Relaxed point defects in MoS4B2 (P-6)

Each is one defect in a periodic cell, named by the atoms that it adds and removes. Nearby atoms may have rearranged, and its site needn't be the most stable one. Unless it was free, the lattice is the bulk crystal's, which may come from another functional.

One Mo vacancy (B42Mo20S84, charge -2, atomic moments summing to 1.6 μB), relaxed in r2SCAN+rVV10:
146
Lattice="0 0 13.6068 12.2856 7.0931 0 0 14.1862 0" pbc="T T T"
Mo 1.784 5.102 0.005
Mo 7.017 6.085 -0.001
Mo 4.098 7.122 0
Mo 12.272 7.119 0.013
Mo 1.171 8.139 0.001
Mo 9.352 8.104 0.007
Mo 6.438 9.119 0
Mo 11.727 10.106 0.02
Mo 8.774 11.149 0.002
Mo 0.578 11.169 0
Mo 11.13 13.165 0.005
Mo 10.523 16.213 0
Mo 9.92 19.246 0.001
S 2.908 3.74 1.541
S 3.509 14.854 1.529
S 0.549 1.674 1.624
S 0.027 4.712 1.587
S 8.165 4.718 1.585
S 5.26 5.765 1.58
S 10.514 6.747 1.586
S 2.346 6.801 1.587
S 7.603 7.766 1.583
S 4.686 8.794 1.588
S 1.756 9.831 1.579
S 9.943 9.799 1.574
S 7.022 10.804 1.582
S 4.109 11.82 1.581
S 9.372 12.834 1.586
S 1.18 12.872 1.575
S 6.445 13.844 1.566
S 11.707 14.864 1.578
S 8.76 15.879 1.579
S 5.783 16.882 1.552
S 11.106 17.906 1.578
S 0.587 3.042 5.097
S 3.518 4.054 5.104
S 6.44 5.065 5.101
S 1.17 6.076 5.1
S 9.361 6.077 5.102
S 4.098 7.091 5.098
S 7.018 8.109 5.109
S 1.757 9.113 5.109
S 9.948 9.113 5.107
S 4.681 10.135 5.101
S 7.612 11.148 5.109
S 2.345 12.157 5.1
S 10.536 12.157 5.101
S 5.265 13.17 5.098
S 0.002 14.185 5.096
S 8.192 14.185 5.098
S 2.922 15.201 5.102
S 11.113 15.201 5.109
S 5.852 16.206 5.106
S 8.777 17.229 5.102
S 11.708 18.241 5.109
B 2.339 2.703 5.938
B 5.268 3.713 5.939
B 0.002 4.724 5.941
B 8.191 4.728 5.941
B 2.927 5.74 5.939
B 5.848 6.752 5.939
B 0.584 7.761 5.941
B 8.775 7.765 5.941
B 3.514 8.778 5.939
B 11.706 8.779 5.938
B 6.434 9.798 5.94
B 1.176 10.807 5.941
B 9.366 10.805 5.941
B 4.095 11.821 5.94
B 7.019 12.837 5.939
B 1.753 13.847 5.938
B 9.943 13.844 5.939
B 4.675 14.857 5.939
B 7.607 15.872 5.939
B 10.53 16.891 5.941
B 11.118 19.932 5.941
B 2.339 2.703 7.663
B 5.268 3.712 7.664
B 0.002 4.724 7.665
B 8.19 4.728 7.665
B 2.927 5.74 7.666
B 5.848 6.752 7.666
B 0.584 7.761 7.665
B 8.775 7.765 7.666
B 3.514 8.778 7.666
B 11.706 8.779 7.666
B 6.434 9.798 7.665
B 1.176 10.807 7.665
B 9.366 10.805 7.665
B 4.096 11.822 7.665
B 7.018 12.837 7.665
B 1.754 13.847 7.665
B 9.943 13.844 7.666
B 4.675 14.857 7.664
B 7.607 15.872 7.665
B 10.53 16.891 7.665
B 11.118 19.932 7.666
S 0.587 3.041 8.508
S 3.517 4.053 8.499
S 6.44 5.064 8.505
S 1.17 6.075 8.506
S 9.36 6.077 8.505
S 4.097 7.091 8.507
S 7.018 8.109 8.497
S 1.757 9.113 8.497
S 9.948 9.114 8.499
S 4.681 10.135 8.504
S 7.612 11.149 8.496
S 2.345 12.158 8.506
S 10.536 12.157 8.505
S 5.265 13.17 8.506
S 0.002 14.186 8.51
S 8.192 14.185 8.506
S 2.922 15.202 8.5
S 11.113 15.201 8.497
S 5.852 16.206 8.497
S 8.777 17.228 8.504
S 11.708 18.241 8.497
S 0.027 4.701 12.04
S 8.169 4.723 12.019
S 5.263 5.772 12.022
S 2.344 6.798 12.022
S 10.523 6.755 12.035
S 7.609 7.768 12.027
S 4.687 8.792 12.018
S 1.754 9.83 12.028
S 7.029 10.799 12.023
S 4.11 11.811 12.012
S 9.378 12.83 12.024
S 1.168 12.876 12.033
S 6.46 13.835 12.024
S 3.547 14.814 12
S 11.707 14.859 12.033
S 8.764 15.877 12.023
S 5.79 16.889 12.034
S 11.106 17.907 12.03
S 0.605 1.683 12.066
S 2.913 3.743 12.059
S 9.96 9.796 12.05
Mo 4.623 4.101 13.599
Mo 3.52 10.138 13.605
Mo 5.863 12.147 13.601
Mo 2.952 13.166 13.595
Mo 8.207 14.183 13.605
Mo 5.233 15.16 13.588
Mo 7.575 17.225 13.602

One Mo vacancy (B42Mo20S84, charge -4), relaxed in r2SCAN+rVV10:
146
Lattice="0 0 13.6068 12.2856 7.0931 0 0 14.1862 0" pbc="T T T"
Mo 2.346 1.964 0.003
Mo 4.643 4.049 0
Mo 6.989 6.068 0
Mo 4.079 7.105 -0.001
Mo 9.32 8.136 0.001
Mo 6.404 9.109 0
Mo 3.509 10.137 0
Mo 8.742 11.117 -0.001
Mo 0.591 11.156 0.001
Mo 5.838 12.152 0
Mo 2.945 13.148 0.002
Mo 0.042 14.184 0.005
Mo 8.209 14.172 -0.001
Mo 5.291 15.181 0
Mo 10.531 16.243 -0.001
Mo 7.604 17.229 0
Mo 9.942 19.284 0.002
S 0 4.757 1.537
S 9.904 9.798 1.546
S 0.622 1.651 1.567
S 2.858 3.701 1.56
S 8.188 4.737 1.581
S 5.231 5.732 1.582
S 2.334 6.783 1.587
S 10.542 6.811 1.573
S 7.578 7.753 1.577
S 4.663 8.777 1.589
S 1.758 9.821 1.586
S 6.991 10.797 1.58
S 4.102 11.811 1.596
S 1.183 12.828 1.591
S 9.391 12.804 1.569
S 6.461 13.837 1.584
S 3.546 14.832 1.583
S 11.71 14.895 1.574
S 8.779 15.87 1.579
S 5.839 16.896 1.572
S 11.107 17.93 1.579
S 0.588 3.042 5.093
S 3.519 4.055 5.106
S 6.443 5.066 5.101
S 1.172 6.076 5.096
S 9.363 6.077 5.1
S 4.1 7.093 5.098
S 7.021 8.11 5.108
S 1.759 9.113 5.109
S 9.951 9.113 5.102
S 4.684 10.136 5.102
S 7.615 11.149 5.106
S 2.347 12.158 5.101
S 10.539 12.156 5.096
S 5.266 13.17 5.102
S 0.003 14.184 5.094
S 8.194 14.184 5.098
S 2.923 15.202 5.104
S 11.114 15.199 5.108
S 5.853 16.206 5.109
S 8.779 17.228 5.102
S 11.71 18.24 5.109
B 2.337 2.705 5.94
B 5.269 3.714 5.941
B 0.003 4.725 5.941
B 2.926 5.744 5.94
B 5.851 6.755 5.94
B 0.585 7.76 5.941
B 8.779 7.768 5.941
B 3.516 8.779 5.94
B 11.708 8.78 5.939
B 6.438 9.8 5.941
B 1.177 10.806 5.941
B 9.37 10.804 5.941
B 4.097 11.821 5.942
B 7.023 12.835 5.94
B 1.752 13.847 5.939
B 9.946 13.84 5.94
B 4.676 14.857 5.942
B 7.61 15.87 5.94
B 10.532 16.888 5.941
B 8.194 18.915 5.942
B 11.119 19.931 5.941
B 2.336 2.705 7.665
B 5.269 3.714 7.665
B 0.003 4.726 7.666
B 2.926 5.744 7.665
B 5.851 6.755 7.666
B 0.585 7.76 7.665
B 8.779 7.768 7.665
B 3.516 8.779 7.666
B 11.708 8.78 7.666
B 6.438 9.8 7.665
B 1.177 10.806 7.665
B 9.37 10.804 7.665
B 4.097 11.821 7.665
B 7.023 12.835 7.666
B 1.752 13.847 7.666
B 9.946 13.84 7.666
B 4.676 14.857 7.665
B 7.61 15.87 7.666
B 10.532 16.888 7.665
B 8.194 18.915 7.665
B 11.119 19.931 7.666
S 0.588 3.042 8.512
S 3.518 4.056 8.5
S 6.443 5.066 8.505
S 1.173 6.077 8.509
S 9.363 6.077 8.506
S 4.1 7.093 8.508
S 7.021 8.11 8.499
S 1.759 9.113 8.498
S 9.952 9.113 8.504
S 4.683 10.136 8.505
S 7.615 11.148 8.5
S 2.347 12.158 8.505
S 10.538 12.156 8.51
S 5.266 13.17 8.505
S 0.004 14.185 8.512
S 8.194 14.184 8.508
S 2.923 15.202 8.501
S 11.115 15.199 8.498
S 5.853 16.206 8.497
S 8.779 17.228 8.505
S 11.71 18.24 8.497
S 2.858 3.697 12.046
S 8.188 4.738 12.027
S 0.005 4.774 12.042
S 5.232 5.732 12.024
S 2.336 6.786 12.015
S 10.544 6.811 12.039
S 7.578 7.754 12.03
S 4.664 8.778 12.018
S 1.758 9.823 12.02
S 6.99 10.797 12.026
S 4.101 11.813 12.012
S 1.182 12.832 12.021
S 9.388 12.803 12.033
S 6.46 13.837 12.022
S 3.544 14.833 12.027
S 11.71 14.899 12.028
S 8.779 15.871 12.027
S 5.839 16.896 12.035
S 11.107 17.932 12.029
S 0.611 1.663 12.066
S 9.904 9.797 12.06
Mo 1.722 5.117 13.603
Mo 1.182 8.144 13.605
Mo 11.15 13.199 13.601

One Mo vacancy (B42Mo20S84, charge -1, atomic moments summing to 0.8 μB), relaxed in r2SCAN+rVV10:
146
Lattice="0 0 13.6068 12.2856 7.0931 0 0 14.1862 0" pbc="T T T"
Mo 1.762 5.064 0.004
Mo 7.015 6.078 -0.001
Mo 4.092 7.103 -0.001
Mo 12.265 7.161 0.01
Mo 1.169 8.135 0.001
Mo 9.35 8.106 0.004
Mo 6.435 9.115 0
Mo 11.717 10.136 0.015
Mo 0.585 11.183 0.001
Mo 8.772 11.152 0.001
Mo 11.126 13.175 0.003
Mo 10.53 16.222 0
Mo 9.926 19.247 0.001
S 2.896 3.69 1.549
S 0.549 1.679 1.61
S 0.009 4.725 1.591
S 8.17 4.723 1.586
S 5.253 5.747 1.577
S 2.338 6.778 1.58
S 10.51 6.752 1.582
S 7.6 7.764 1.582
S 4.681 8.781 1.585
S 1.754 9.832 1.579
S 9.939 9.803 1.574
S 7.023 10.8 1.582
S 4.115 11.809 1.576
S 9.368 12.838 1.586
S 1.193 12.896 1.569
S 6.454 13.843 1.568
S 3.541 14.828 1.554
S 11.707 14.872 1.579
S 8.768 15.884 1.581
S 5.802 16.881 1.559
S 11.115 17.915 1.579
S 0.001 -0.001 5.097
S 0.586 3.043 5.099
S 3.517 4.055 5.105
S 6.44 5.065 5.101
S 1.169 6.077 5.101
S 9.36 6.078 5.102
S 4.097 7.092 5.098
S 7.017 8.109 5.109
S 1.757 9.113 5.109
S 9.947 9.114 5.108
S 4.681 10.136 5.102
S 7.612 11.149 5.109
S 2.345 12.158 5.1
S 10.535 12.158 5.102
S 5.264 13.171 5.099
S 8.191 14.186 5.099
S 2.922 15.202 5.104
S 11.113 15.202 5.11
S 5.851 16.208 5.107
S 8.776 17.23 5.102
S 11.707 18.242 5.11
B 2.339 2.705 5.939
B 5.267 3.714 5.94
B 0.002 4.725 5.941
B 8.19 4.729 5.941
B 2.926 5.741 5.939
B 5.847 6.752 5.939
B 0.583 7.763 5.941
B 8.774 7.766 5.941
B 3.513 8.778 5.939
B 11.705 8.78 5.939
B 6.434 9.798 5.94
B 1.175 10.807 5.94
B 9.365 10.806 5.94
B 4.095 11.822 5.94
B 7.018 12.838 5.939
B 1.753 13.847 5.938
B 9.943 13.845 5.939
B 4.675 14.857 5.939
B 7.607 15.873 5.939
B 10.529 16.891 5.941
B 11.117 19.932 5.94
B 2.339 2.704 7.665
B 5.267 3.714 7.665
B 0.001 4.725 7.666
B 8.19 4.729 7.666
B 2.926 5.741 7.666
B 5.847 6.752 7.666
B 0.583 7.763 7.665
B 8.774 7.766 7.666
B 3.513 8.778 7.666
B 11.705 8.78 7.667
B 6.434 9.798 7.665
B 1.176 10.807 7.665
B 9.365 10.806 7.665
B 4.095 11.822 7.665
B 7.018 12.838 7.665
B 1.753 13.848 7.666
B 9.943 13.845 7.666
B 4.675 14.857 7.665
B 7.607 15.873 7.666
B 10.529 16.891 7.665
B 11.117 19.932 7.667
S 0.001 0 8.509
S 0.586 3.042 8.507
S 3.517 4.055 8.499
S 6.439 5.065 8.504
S 1.17 6.077 8.505
S 9.36 6.078 8.504
S 4.097 7.092 8.507
S 7.017 8.109 8.496
S 1.757 9.113 8.497
S 9.947 9.115 8.499
S 4.681 10.136 8.503
S 7.611 11.149 8.496
S 2.345 12.159 8.505
S 10.535 12.158 8.504
S 5.264 13.171 8.505
S 8.191 14.186 8.506
S 2.922 15.202 8.499
S 11.112 15.202 8.496
S 5.851 16.207 8.497
S 8.776 17.229 8.503
S 11.707 18.242 8.496
S 0.01 4.718 12.031
S 8.174 4.727 12.018
S 5.256 5.753 12.026
S 2.336 6.776 12.029
S 10.518 6.757 12.035
S 7.605 7.765 12.026
S 4.682 8.78 12.02
S 1.752 9.832 12.028
S 9.953 9.802 12.045
S 7.027 10.796 12.022
S 4.116 11.803 12.021
S 9.372 12.836 12.023
S 1.186 12.899 12.04
S 6.465 13.836 12.025
S 3.568 14.8 11.998
S 11.707 14.869 12.03
S 8.771 15.882 12.022
S 5.808 16.887 12.03
S 11.115 17.915 12.029
S 0.593 1.686 12.057
S 2.9 3.694 12.052
Mo 4.614 4.065 13.6
Mo 3.515 10.131 13.605
Mo 5.867 12.146 13.602
Mo 2.983 13.191 13.599
Mo 8.208 14.188 13.605
Mo 5.258 15.173 13.59
Mo 7.583 17.23 13.603

One Mo vacancy (B42Mo20S84, charge -3, atomic moments summing to 2.4 μB), relaxed in r2SCAN+rVV10:
146
Lattice="0 0 13.6068 12.2856 7.0931 0 0 14.1862 0" pbc="T T T"
Mo 0.024 0.02 0.012
Mo 2.32 1.993 0.01
Mo 4.649 4.055 0.001
Mo 6.995 6.076 0.001
Mo 4.079 7.101 -0.001
Mo 9.341 8.142 0.002
Mo 6.41 9.113 -0.001
Mo 3.506 10.138 0
Mo 0.582 11.159 0.002
Mo 5.838 12.155 0
Mo 2.932 13.162 0.004
Mo 5.278 15.191 0.001
Mo 10.527 16.228 -0.001
Mo 7.601 17.232 0
Mo 9.939 19.278 0.003
S 0.593 1.682 1.603
S 2.868 3.709 1.569
S 8.184 4.739 1.583
S 5.236 5.739 1.584
S 2.326 6.769 1.583
S 10.536 6.802 1.578
S 7.59 7.766 1.576
S 4.663 8.778 1.587
S 1.751 9.815 1.581
S 9.953 9.81 1.559
S 7.005 10.798 1.576
S 4.096 11.818 1.591
S 12.271 11.806 1.558
S 1.172 12.841 1.589
S 9.381 12.809 1.565
S 6.45 13.842 1.582
S 3.525 14.848 1.581
S 11.706 14.871 1.571
S 8.774 15.87 1.579
S 5.837 16.898 1.574
S 11.105 17.919 1.578
S 0.591 3.042 5.094
S 3.521 4.054 5.107
S 6.445 5.064 5.101
S 1.175 6.075 5.097
S 9.366 6.076 5.101
S 4.102 7.092 5.098
S 7.023 8.109 5.108
S 1.762 9.111 5.109
S 9.954 9.112 5.102
S 4.686 10.134 5.102
S 7.617 11.147 5.106
S 2.349 12.156 5.101
S 10.541 12.155 5.096
S 5.268 13.169 5.102
S 0.006 14.183 5.095
S 8.196 14.183 5.098
S 2.926 15.201 5.106
S 11.117 15.198 5.108
S 5.856 16.205 5.109
S 8.781 17.227 5.102
S 11.712 18.239 5.109
B 2.339 2.704 5.94
B 5.272 3.713 5.941
B 0.005 4.724 5.94
B 2.928 5.743 5.94
B 5.854 6.753 5.94
B 0.588 7.759 5.94
B 8.782 7.766 5.94
B 3.518 8.778 5.94
B 11.71 8.779 5.938
B 6.44 9.798 5.941
B 1.18 10.805 5.941
B 9.372 10.803 5.94
B 4.099 11.819 5.941
B 7.025 12.834 5.94
B 1.755 13.845 5.939
B 9.949 13.839 5.939
B 4.679 14.856 5.941
B 7.613 15.87 5.94
B 10.535 16.887 5.941
B 8.196 18.914 5.941
B 11.122 19.93 5.941
B 2.339 2.704 7.665
B 5.272 3.713 7.665
B 0.005 4.724 7.666
B 2.928 5.743 7.665
B 5.854 6.753 7.666
B 0.588 7.759 7.665
B 8.782 7.766 7.665
B 3.518 8.778 7.666
B 11.71 8.779 7.665
B 6.44 9.798 7.665
B 1.18 10.804 7.665
B 9.372 10.803 7.665
B 4.099 11.819 7.665
B 7.025 12.834 7.666
B 1.755 13.845 7.666
B 9.949 13.839 7.665
B 4.679 14.856 7.665
B 7.613 15.87 7.666
B 10.535 16.887 7.665
B 8.196 18.914 7.665
B 11.122 19.93 7.666
S 0.591 3.041 8.511
S 3.521 4.054 8.499
S 6.445 5.064 8.505
S 1.175 6.076 8.507
S 9.365 6.076 8.505
S 4.102 7.091 8.507
S 7.023 8.108 8.498
S 1.761 9.111 8.497
S 9.954 9.112 8.502
S 4.686 10.134 8.505
S 7.618 11.147 8.499
S 2.349 12.156 8.505
S 10.54 12.155 8.509
S 5.268 13.169 8.505
S 0.006 14.184 8.51
S 8.197 14.183 8.507
S 2.926 15.201 8.5
S 11.117 15.198 8.497
S 5.856 16.205 8.497
S 8.781 17.227 8.504
S 11.712 18.239 8.497
S 2.868 3.702 12.042
S 8.186 4.741 12.027
S 5.237 5.738 12.024
S 2.328 6.771 12.019
S 10.542 6.804 12.04
S 7.593 7.766 12.032
S 4.663 8.779 12.019
S 1.751 9.82 12.026
S 9.938 9.809 12.029
S 6.998 10.798 12.026
S 4.093 11.821 12.018
S 12.277 11.828 12.016
S 1.169 12.849 12.029
S 9.377 12.811 12.027
S 6.445 13.842 12.023
S 3.517 14.852 12.034
S 11.706 14.88 12.027
S 8.774 15.873 12.025
S 5.836 16.898 12.034
S 11.105 17.924 12.032
S 0.567 1.711 12.057
Mo 1.715 5.091 13.603
Mo 1.173 8.13 13.604
Mo 8.761 11.12 13.599
Mo 11.142 13.176 13.596
Mo 8.2 14.178 13.603

One Mo vacancy (B42Mo20S84, charge +1, atomic moments summing to 0.6 μB), relaxed in r2SCAN+rVV10:
146
Lattice="0 0 13.6068 12.2856 7.0931 0 0 14.1862 0" pbc="T T T"
Mo 7.021 6.078 0.007
Mo 9.392 8.144 0.036
Mo 6.441 9.116 0.014
Mo 8.787 11.145 0.023
Mo 5.855 12.161 0.006
Mo 0.023 14.191 0.015
Mo 9.942 19.27 0.006
S 2.853 3.703 1.536
S 12.211 11.765 1.502
S 0.565 1.663 1.566
S 8.185 4.733 1.592
S 5.245 5.736 1.579
S 2.315 6.734 1.555
S 10.546 6.768 1.601
S 7.613 7.77 1.594
S 4.673 8.767 1.586
S 1.756 9.791 1.571
S 9.971 9.832 1.625
S 7.014 10.803 1.594
S 4.102 11.812 1.588
S 1.18 12.807 1.578
S 9.363 12.847 1.584
S 6.437 13.856 1.586
S 3.507 14.856 1.56
S 11.701 14.871 1.558
S 8.766 15.881 1.58
S 5.827 16.907 1.571
S 11.105 17.901 1.577
S 0.003 0.001 5.103
S 0.587 3.042 5.103
S 3.517 4.055 5.104
S 6.442 5.067 5.102
S 1.17 6.077 5.097
S 9.361 6.081 5.108
S 4.099 7.094 5.098
S 7.02 8.11 5.116
S 1.758 9.115 5.108
S 9.946 9.115 5.118
S 4.684 10.136 5.104
S 7.613 11.148 5.116
S 2.346 12.16 5.103
S 10.535 12.157 5.104
S 5.266 13.171 5.103
S 8.193 14.186 5.101
S 2.924 15.201 5.108
S 11.114 15.202 5.106
S 5.853 16.207 5.107
S 8.778 17.23 5.101
S 11.708 18.244 5.109
B 2.34 2.704 5.938
B 5.27 3.714 5.937
B 0.002 4.727 5.939
B 8.192 4.729 5.941
B 2.925 5.744 5.934
B 5.849 6.753 5.941
B 0.584 7.764 5.936
B 8.774 7.766 5.949
B 3.514 8.78 5.939
B 11.705 8.781 5.944
B 6.435 9.798 5.945
B 1.176 10.808 5.939
B 9.365 10.808 5.946
B 4.096 11.821 5.941
B 7.021 12.837 5.941
B 1.755 13.847 5.94
B 9.945 13.846 5.937
B 4.678 14.858 5.939
B 7.609 15.874 5.938
B 10.531 16.892 5.937
B 11.118 19.932 5.941
B 2.341 2.705 7.666
B 5.27 3.714 7.664
B 0.003 4.728 7.668
B 8.192 4.728 7.669
B 2.926 5.744 7.664
B 5.848 6.752 7.67
B 0.584 7.764 7.664
B 8.774 7.767 7.678
B 3.514 8.779 7.667
B 11.705 8.781 7.676
B 6.434 9.798 7.673
B 1.176 10.807 7.666
B 9.365 10.809 7.675
B 4.096 11.821 7.669
B 7.02 12.838 7.671
B 1.754 13.847 7.67
B 9.945 13.846 7.667
B 4.678 14.859 7.667
B 7.609 15.874 7.667
B 10.531 16.891 7.665
B 11.118 19.931 7.671
S 0.59 3.044 8.507
S 3.518 4.056 8.494
S 6.44 5.064 8.505
S 1.172 6.079 8.503
S 9.362 6.077 8.509
S 4.096 7.092 8.506
S 7.017 8.108 8.505
S 1.757 9.114 8.495
S 9.947 9.118 8.512
S 4.681 10.136 8.507
S 7.611 11.15 8.503
S 2.345 12.159 8.506
S 10.537 12.162 8.506
S 5.265 13.172 8.505
S 0.004 14.186 8.511
S 8.194 14.187 8.506
S 2.924 15.203 8.5
S 11.115 15.202 8.495
S 5.853 16.208 8.497
S 8.778 17.229 8.505
S 11.709 18.241 8.497
S 0.594 1.653 12.004
S 2.881 3.7 12.003
S 8.19 4.744 12.022
S 5.264 5.748 12.019
S 2.341 6.765 12.005
S 10.543 6.794 12.044
S 4.693 8.776 12.025
S 1.763 9.804 12.017
S 7.037 10.795 12.046
S 4.112 11.811 12.02
S 12.253 11.842 11.976
S 1.173 12.824 12.026
S 9.356 12.827 12.023
S 6.438 13.847 12.021
S 3.527 14.839 12.026
S 11.697 14.879 12.012
S 8.76 15.881 12.014
S 5.838 16.902 12.023
S 11.1 17.917 12.021
S 7.642 7.786 12.054
S 10.117 9.854 12.175
Mo 2.298 1.994 13.574
Mo 4.647 4.058 13.593
Mo 1.689 5.061 13.558
Mo 4.089 7.087 13.6
Mo 1.167 8.11 13.588
Mo 3.517 10.127 13.605
Mo 0.577 11.136 13.6
Mo 2.933 13.151 13.603
Mo 11.12 13.178 13.591
Mo 8.188 14.19 13.604
Mo 5.272 15.204 13.604
Mo 10.514 16.222 13.595
Mo 7.597 17.238 13.604

One B vacancy (B41Mo21S84, charge -1), loosely relaxed in r2SCAN+rVV10:
146
Lattice="0 0 13.6068 12.2856 7.0931 0 0 14.1862 0" pbc="T T T"
Mo 2.332 2.021 0.009
Mo 4.676 4.054 0.005
Mo 1.746 5.069 0.007
Mo 7.017 6.079 0.008
Mo 4.098 7.091 0.006
Mo 12.277 7.092 0.008
Mo 1.171 8.107 0.007
Mo 9.36 8.107 0.009
Mo 6.437 9.111 0.008
Mo 3.515 10.132 0.005
Mo 11.701 10.134 0.007
Mo 0.574 11.148 0.007
Mo 8.773 11.141 0.008
Mo 5.844 12.159 0.009
Mo 2.918 13.167 0.008
Mo 11.108 13.164 0.007
Mo 8.189 14.184 0.006
Mo 5.265 15.203 0.005
Mo 10.526 16.209 0.007
Mo 7.611 17.231 0.008
Mo 9.933 19.258 0.009
S 0.578 1.683 1.595
S 2.915 3.711 1.586
S 8.183 4.728 1.598
S 5.259 5.74 1.592
S 2.342 6.756 1.587
S 10.526 6.756 1.595
S 7.609 7.762 1.59
S 4.679 8.776 1.59
S 1.751 9.803 1.581
S 9.943 9.797 1.589
S 7.011 10.803 1.588
S 4.09 11.82 1.597
S 12.281 11.819 1.593
S 1.16 12.836 1.594
S 9.351 12.832 1.592
S 6.433 13.849 1.595
S 3.511 14.856 1.592
S 11.701 14.855 1.581
S 8.77 15.87 1.593
S 5.846 16.893 1.588
S 11.101 17.899 1.585
S 0.557 3.069 5.099
S 3.521 4.036 5.107
S 6.446 5.094 5.105
S 1.168 6.075 5.099
S 9.355 6.08 5.108
S 4.101 7.076 5.102
S 12.259 7.082 5.097
S 7.023 8.114 5.114
S 1.765 9.113 5.104
S 9.952 9.111 5.114
S 4.679 10.098 5.096
S 7.641 11.132 5.107
S 2.363 12.17 5.091
S 10.521 12.17 5.102
S 5.297 13.093 5.084
S 8.178 14.201 5.093
S 2.841 15.219 5.097
S 11.114 15.211 5.106
S 5.897 16.257 5.131
S 8.814 17.246 5.101
S 11.723 18.253 5.109
B 2.318 2.659 5.9
B 5.309 3.688 5.91
B 8.191 4.733 5.93
B 2.934 5.718 5.922
B 5.863 6.756 5.936
B 0.586 7.767 5.925
B 8.776 7.767 5.939
B 3.527 8.76 5.929
B 11.704 8.779 5.926
B 6.44 9.8 5.925
B 1.199 10.828 5.918
B 9.365 10.795 5.935
B 4.148 11.829 5.894
B 12.263 11.824 5.93
B 6.984 12.82 5.896
B 1.756 13.894 5.897
B 9.92 13.858 5.92
B 7.582 15.915 5.906
B 10.545 16.914 5.931
B 11.107 19.943 5.934
B 2.327 2.735 7.63
B 5.262 3.749 7.639
B 2.924 5.747 7.648
B 1.179 10.806 7.643
B 4.082 11.8 7.624
B 7.054 12.835 7.627
B 1.737 13.825 7.629
B 9.949 13.852 7.647
B 7.646 15.875 7.638
B 8.193 4.732 7.657
B 5.851 6.762 7.662
B 0.586 7.768 7.651
B 8.776 7.768 7.664
B 3.514 8.772 7.655
B 11.705 8.782 7.654
B 6.438 9.801 7.651
B 9.372 10.807 7.659
B 12.28 11.831 7.655
B 10.543 16.898 7.656
B 11.114 19.931 7.661
B 4.685 14.867 8.076
S 0.005 0.003 8.503
S 0.585 3.049 8.498
S 3.513 4.06 8.477
S 6.442 5.071 8.505
S 1.171 6.082 8.491
S 9.361 6.08 8.505
S 4.096 7.092 8.501
S 7.019 8.117 8.496
S 1.759 9.117 8.483
S 9.952 9.116 8.497
S 4.683 10.137 8.495
S 7.614 11.152 8.492
S 2.349 12.159 8.476
S 10.534 12.166 8.498
S 5.276 13.156 8.462
S 8.198 14.189 8.483
S 2.906 15.209 8.458
S 11.117 15.205 8.484
S 5.871 16.23 8.471
S 8.787 17.234 8.502
S 11.717 18.245 8.49
S 0.578 1.682 12.033
S 2.915 3.711 12.041
S 8.184 4.73 12.029
S 5.261 5.742 12.031
S 2.341 6.756 12.034
S 10.526 6.756 12.031
S 7.61 7.762 12.036
S 4.681 8.777 12.032
S 1.751 9.802 12.041
S 9.942 9.796 12.038
S 7.012 10.802 12.042
S 4.091 11.822 12.032
S 12.28 11.818 12.031
S 1.159 12.836 12.034
S 9.352 12.83 12.033
S 6.433 13.847 12.033
S 3.509 14.856 12.038
S 11.7 14.855 12.041
S 8.77 15.87 12.033
S 5.849 16.894 12.038
S 11.101 17.9 12.039
